Relaxed structures: In3Se4

In In3Se4, one In atom in 12 (3-fold site) was replaced by Al, Si or Mn. All runs used one cell of 28 atoms, in which the atoms and the lattice relaxed.

Al substituting for In (3-fold site) in In3Se4 (R-3m), 1 in 12, relaxed in r2SCAN+D3(BJ):
{"group": "R3m", "cell": {"a": 7.932, "c": 38.318}, "sites": [["Al", "3a", 0, 0, 0.5744], ["In", "3a", 0, 0, 0.4257], ["In", "3a", 0, 0, 0.999], ["In", "9b", 0.0008, 0.5004, 0.5735], ["In", "9b", 0.1668, 0.3337, 0.7597], ["In", "9b", 0.1669, 0.3338, 0.3331], ["Se", "3a", 0, 0, 0.1277], ["Se", "3a", 0, 0, 0.2901], ["Se", "3a", 0, 0, 0.7092], ["Se", "3a", 0, 0, 0.8723], ["Se", "9b", 0.0009, 0.5004, 0.1271], ["Se", "9b", 0.0091, 0.5046, 0.2894], ["Se", "9b", 0.1668, 0.3336, 0.0425], ["Se", "9b", 0.1775, 0.355, 0.2086]]}

Al substituting for In (3-fold site) in In3Se4 (R-3m), 1 in 12, relaxed in rVV10:
{"group": "R3m", "cell": {"a": 8.123, "c": 38.386}, "sites": [["Al", "3a", 0, 0, 0.0719], ["In", "3a", 0, 0, 0.4989], ["In", "3a", 0, 0, 0.9275], ["In", "9b", 0.0011, 0.5005, 0.0717], ["In", "9b", 0.167, 0.3341, 0.2618], ["In", "9b", 0.1671, 0.3341, 0.8331], ["Se", "3a", 0, 0, 0.2102], ["Se", "3a", 0, 0, 0.3695], ["Se", "3a", 0, 0, 0.6307], ["Se", "3a", 0, 0, 0.7891], ["Se", "9b", 0.0012, 0.5006, 0.6299], ["Se", "9b", 0.0102, 0.5051, 0.7882], ["Se", "9b", 0.1668, 0.3336, 0.5435], ["Se", "9b", 0.1779, 0.3557, 0.7059]]}

Mn substituting for In (3-fold site) in In3Se4 (R-3m), 1 in 12, spin-polarized, relaxed in r2SCAN+D3(BJ):
{"group": "R3m", "cell": {"a": 7.971, "c": 38.077}, "sites": [["In", "3a", 0, 0, 0.4266], ["In", "3a", 0, 0, 0.9991], ["In", "9b", 0.1672, 0.3343, 0.3328], ["In", "9b", 0.1673, 0.3346, 0.7597], ["In", "9b", 0.1687, 0.3375, 0.9048], ["Mn", "3a", 0, 0, 0.5756], ["Se", "3a", 0, 0, 0.1275], ["Se", "3a", 0, 0, 0.2911], ["Se", "3a", 0, 0, 0.7093], ["Se", "3a", 0, 0, 0.8726], ["Se", "9b", 0.0011, 0.5005, 0.7093], ["Se", "9b", 0.1667, 0.3334, 0.6243], ["Se", "9b", 0.1669, 0.3338, 0.4605], ["Se", "9b", 0.1739, 0.3478, 0.2079]]}

Mn substituting for In (3-fold site) in In3Se4 (R-3m), 1 in 12, spin-polarized, relaxed in rVV10:
{"group": "R3m", "cell": {"a": 8.15, "c": 38.07}, "sites": [["In", "3a", 0, 0, 0.4983], ["In", "3a", 0, 0, 0.9278], ["In", "9b", 0.1673, 0.3346, 0.8328], ["In", "9b", 0.1675, 0.335, 0.2622], ["In", "9b", 0.1684, 0.3368, 0.4028], ["Mn", "3a", 0, 0, 0.0744], ["Se", "3a", 0, 0, 0.2104], ["Se", "3a", 0, 0, 0.3693], ["Se", "3a", 0, 0, 0.6312], ["Se", "3a", 0, 0, 0.7898], ["Se", "9b", 0.0007, 0.5004, 0.2103], ["Se", "9b", 0.001, 0.5005, 0.6302], ["Se", "9b", 0.0055, 0.5027, 0.789], ["Se", "9b", 0.1772, 0.3544, 0.7056]]}
